Relaxed surfaces of TeSe3Be4 (I-42m)

Miller indices refer to the conventional cell with roughly a = 5.3 Å, c = 10.6 Å. A slab's termination, or an adsorbate's site, needn't be the most stable one. Unless it was free, the lattice is the bulk crystal's, which may come from another functional.

A (102) slab (24 Be, 18 Se and 6 Te atoms), relaxed in r2SCAN+rVV10:
48
Lattice="5.2752 0 0 0 14.9106 0 0 0 23.7552" pbc="T T F"
Te 2.65 1.846 6.921
Se 2.65 5.579 7.127
Se 2.655 9.378 7.119
Se 2.611 12.979 7.165
Be 1.525 3.81 7.621
Be 1.742 7.482 7.581
Be 1.593 11.151 7.721
Be 1.574 14.797 7.683
Be 3.923 1.83 9.02
Be 3.828 5.493 9.022
Be 3.797 9.415 9.025
Be 3.942 13.036 8.96
Se 5.196 3.699 9.074
Te 5.199 7.461 9.057
Se 5.192 11.174 9.114
Se 5.2 14.898 9.096
Se 2.575 1.843 10.885
Be 1.325 3.717 10.855
Se 2.576 5.578 10.91
Se 2.572 9.308 10.949
Be 1.165 0.08 10.979
Be 1.316 7.432 11.035
Be 1.182 11.086 11.001
Te 2.578 13.042 10.961
Be 3.953 9.315 12.72
Be 3.803 1.757 12.776
Te 5.215 3.705 12.794
Be 3.82 5.661 12.754
Se 5.21 7.439 12.807
Se 5.214 11.169 12.846
Be 3.963 13.03 12.9
Se 5.212 14.904 12.87
Se 2.555 5.573 14.641
Be 1.286 0.007 14.735
Se 2.562 1.849 14.659
Be 1.16 7.332 14.73
Te 2.561 9.286 14.698
Be 1.19 11.254 14.733
Se 2.558 13.048 14.681
Be 1.304 3.711 14.795
Be 4.231 5.596 16.035
Be 4.212 1.95 16.072
Be 4.163 12.937 16.135
Be 4.38 9.265 16.174
Se 5.248 3.768 16.59
Se 0.017 7.369 16.637
Se 0.012 11.168 16.628
Te 0.013 14.901 16.835
